Relaxed surfaces of MnNCu2Sr2 (Cmmm)

Miller indices refer to the conventional cell with roughly a = 4.2 Å, b = 14.6 Å, c = 3.8 Å. A slab's termination, or an adsorbate's site, needn't be the most stable one. Unless it was free, the lattice is the bulk crystal's, which may come from another functional.

A (111) slab (16 Cu, 8 Mn, 8 N and 16 Sr atoms, net moment 0.9 μB), relaxed in r2SCAN:
48
Lattice="7.768 0 0 2.1972 11.0861 0 0 0 26.4803" pbc="T T F"
Cu 4.852 3.014 8.51
Cu 6.087 8.5 8.593
Sr 6.491 5.56 8.697
Sr 5.446 0.06 8.858
Mn 8.812 8.1 9.286
Cu 2.904 1.978 9.445
Mn 7.787 2.654 9.373
Sr 2.377 4.924 9.374
Sr 3.374 10.469 9.434
Cu 4.059 7.514 9.481
N 7.251 1.148 10.266
N 7.861 4.213 10.374
N 8.864 9.468 10.588
Cu 3.467 0.451 11.172
Cu 4.691 5.957 11.183
Sr 5.501 2.842 11.503
Sr 6.557 8.452 11.548
Mn 9.018 10.989 11.746
Mn 7.831 5.468 11.801
Sr 1.131 2.253 12.208
Sr 2.278 7.761 12.252
Cu 3.063 4.752 12.43
Cu 4.11 10.295 12.442
N 7.764 6.746 13.221
N 6.674 1.12 13.26
Cu 4.756 8.657 14.038
Cu 3.607 3.113 14.051
Sr 4.391 0.104 14.228
Sr 5.539 5.613 14.272
Mn 6.606 2.397 14.679
Mn 7.617 7.963 14.734
Sr 2.31 10.5 14.932
Sr 1.168 5.024 14.977
Cu 1.978 1.909 15.297
Cu 3.202 7.414 15.308
N 7.77 9.484 15.892
N 6.576 3.652 16.106
N 7.186 6.717 16.214
Cu 2.61 0.351 17
Cu 3.765 5.887 17.035
Sr 5.492 8.483 17.046
Sr 4.292 2.942 17.106
Mn 6.65 5.211 17.108
Mn 7.823 10.851 17.195
Sr 8.991 7.806 17.622
Sr 7.947 2.306 17.783
Cu 2.78 10.451 17.887
Cu 1.818 4.851 17.97

A (111) slab (16 Cu, 8 Mn, 8 N and 16 Sr atoms), relaxed in r2SCAN with the first 20 atoms held:
48
Lattice="7.768 0 0 2.1972 11.0861 0 0 0 25.6776" pbc="T T F"
Cu 3.634 3.104 11.273
Cu 4.733 8.647 11.273
Sr 4.412 0.069 11.527
Sr 5.511 5.612 11.527
Mn 6.669 2.502 11.855
Mn 7.768 8.045 11.855
Sr 1.159 4.935 12.183
Sr 2.257 10.478 12.183
Cu 1.937 1.9 12.437
Cu 3.035 7.443 12.437
N 6.669 3.843 13.24
N 7.768 9.386 13.24
Cu 2.535 0.242 14.043
Cu 3.634 5.785 14.043
Sr 4.412 2.751 14.297
Sr 5.511 8.294 14.297
Mn 6.669 5.184 14.625
Mn 7.768 10.727 14.625
Sr 7.828 2.074 14.953
Sr 8.927 7.617 14.953
Cu 3.873 0.164 8.56
Cu 4.972 5.707 8.56
Sr 5.451 2.751 8.806
Sr 6.55 8.294 8.806
Mn 7.677 5.272 9.412
Mn 8.775 10.815 9.412
Sr 1.213 2.08 9.479
Cu 3.048 4.654 9.54
Sr 2.311 7.623 9.479
Cu 4.147 10.197 9.54
N 7.245 3.807 10.269
N 8.343 9.35 10.269
N 6.675 1.137 10.496
N 7.774 6.68 10.496
Cu 1.997 4.562 15.272
Cu 3.096 10.105 15.272
N 5.55 0.954 16.033
N 6.649 6.497 16.033
Sr 3.225 0.135 17.04
Cu 2.644 3.074 17.025
Sr 4.324 5.678 17.041
Cu 3.742 8.617 17.025
Mn 5.597 2.426 17.256
Mn 6.697 7.969 17.257
Sr 7.963 5.017 17.716
Sr 9.061 10.561 17.716
Cu 0.622 2.089 17.917
Cu 1.721 7.632 17.916

A (130) slab (16 Cu, 8 Mn, 8 N and 16 Sr atoms), relaxed in r2SCAN:
48
Lattice="7.711 0 0 0 9.7199 0 0 0 27.299" pbc="T T F"
Cu 0 7.323 7.691
Cu 3.855 7.323 7.691
Sr 1.928 0 8.465
Sr 5.783 0 8.465
Mn 0 2.51 9.126
Mn 3.855 2.51 9.126
N 1.928 2.58 9.061
N 5.783 2.58 9.061
Sr 1.928 5.273 9.278
Sr 5.783 5.273 9.278
Cu 0 7.655 10.034
Cu 3.855 7.655 10.034
Cu 0 0.19 10.854
Cu 3.855 0.19 10.854
Sr 1.928 2.629 11.704
Sr 5.783 2.629 11.704
Mn 0 5.313 11.985
N 1.928 5.297 11.994
Mn 3.855 5.313 11.985
N 5.783 5.297 11.994
Sr 1.928 7.944 12.524
Sr 5.783 7.944 12.524
Cu 0 0.62 13.186
Cu 3.855 0.62 13.186
Cu 0 2.829 14.113
Cu 3.855 2.829 14.113
Sr 1.928 5.226 14.775
Sr 5.783 5.226 14.775
Mn 0 7.856 15.314
N 1.928 7.872 15.305
Mn 3.855 7.856 15.314
N 5.783 7.872 15.305
Sr 1.928 0.82 15.595
Sr 5.783 0.82 15.595
Cu 0 3.26 16.445
Cu 3.855 3.26 16.445
Cu 0 5.515 17.265
Cu 3.855 5.515 17.265
Sr 1.928 7.896 18.021
Sr 5.783 7.896 18.021
Mn 0 0.94 18.173
N 1.928 0.87 18.238
Mn 3.855 0.94 18.173
N 5.783 0.87 18.238
Sr 1.928 3.45 18.834
Sr 5.783 3.45 18.834
Cu 0 5.847 19.608
Cu 3.855 5.847 19.608

A (150) slab (20 Cu, 10 Mn, 10 N and 20 Sr atoms), relaxed in r2SCAN:
60
Lattice="7.711 0 0 0 12.7572 0 0 0 25.5438" pbc="T T F"
Sr 1.928 9.354 7.813
Sr 5.783 9.354 7.813
Cu 0 11.767 7.877
Cu 3.855 11.767 7.877
Cu 0 1.385 8
Cu 3.855 1.385 8
Sr 1.928 4.052 8.127
Sr 5.783 4.052 8.127
N 1.928 6.719 8.119
N 5.783 6.719 8.119
Mn 0 6.67 8.212
Mn 3.855 6.67 8.212
Sr 1.928 0.019 10.092
Sr 5.783 0.019 10.092
Cu 0 2.523 10.07
Cu 3.855 2.523 10.07
Cu 0 4.866 10.418
Cu 3.855 4.866 10.418
Mn 0 10.038 10.374
N 1.928 10.045 10.364
Mn 3.855 10.038 10.374
N 5.783 10.045 10.364
Sr 1.928 7.37 10.701
Sr 5.783 7.37 10.701
Sr 1.928 3.298 12.51
Sr 5.783 3.298 12.51
Cu 0 5.798 12.607
Cu 3.855 5.798 12.607
Mn 0 0.622 12.772
N 1.928 0.622 12.772
Mn 3.855 0.622 12.772
N 5.783 0.622 12.772
Cu 0 8.202 12.937
Cu 3.855 8.202 12.937
Sr 1.928 10.702 13.034
Sr 5.783 10.702 13.034
Sr 1.928 6.63 14.843
Sr 5.783 6.63 14.843
Cu 0 9.134 15.126
Cu 3.855 9.134 15.126
Mn 0 3.962 15.17
N 1.928 3.955 15.179
Mn 3.855 3.962 15.17
N 5.783 3.955 15.179
Sr 1.928 1.224 15.452
Sr 5.783 1.224 15.452
Cu 0 11.478 15.474
Cu 3.855 11.478 15.474
Mn 0 7.33 17.332
Mn 3.855 7.33 17.332
N 1.928 7.281 17.425
N 5.783 7.281 17.425
Sr 1.928 9.949 17.417
Sr 5.783 9.949 17.417
Cu 0 12.615 17.544
Cu 3.855 12.615 17.544
Cu 0 2.233 17.667
Cu 3.855 2.233 17.667
Sr 1.928 4.646 17.731
Sr 5.783 4.646 17.731

A (010) slab (16 Cu, 8 Mn, 8 N and 16 Sr atoms), relaxed in r2SCAN with the first 20 atoms held:
48
Lattice="7.711 0 0 0 8.2626 0 0 0 28.9996" pbc="T T F"
Mn 0 2.066 12.04
N 1.928 2.066 12.04
Mn 3.855 2.066 12.04
N 5.783 2.066 12.04
Mn 0 6.197 12.04
N 1.928 6.197 12.04
Mn 3.855 6.197 12.04
N 5.783 6.197 12.04
Sr 1.928 0 13.811
Sr 5.783 0 13.811
Sr 1.928 4.131 13.811
Sr 5.783 4.131 13.811
Cu 0 2.066 15.188
Cu 3.855 2.066 15.188
Cu 0 6.197 15.188
Cu 3.855 6.197 15.188
Cu 0 0 16.379
Cu 3.855 0 16.379
Cu 0 4.131 16.379
Cu 3.855 4.131 16.379
Cu 0.732 0.18 7.719
Cu 0.732 3.952 7.719
Cu 3.123 4.311 7.719
Cu 3.123 8.083 7.719
Cu 2.313 2.066 7.859
Cu 1.544 6.197 7.859
Cu 0.142 2.066 9.024
Cu 3.715 6.197 9.025
Sr 5.783 0 10.103
Sr 5.783 4.132 10.103
Sr 1.928 0 10.375
Sr 1.928 4.132 10.375
Sr 1.928 2.066 17.736
Sr 5.784 2.066 17.738
Sr 1.928 6.197 17.736
Sr 5.782 6.197 17.738
Mn 3.855 0.001 19.483
Mn 0 4.132 19.483
Mn 3.855 4.13 19.483
Mn 0 8.261 19.483
N 1.928 0 19.599
N 5.783 0 19.599
N 1.928 4.131 19.599
N 5.783 4.131 19.599
Sr 1.928 2.066 21.25
Sr 5.783 2.066 21.251
Sr 1.928 6.197 21.25
Sr 5.783 6.197 21.251
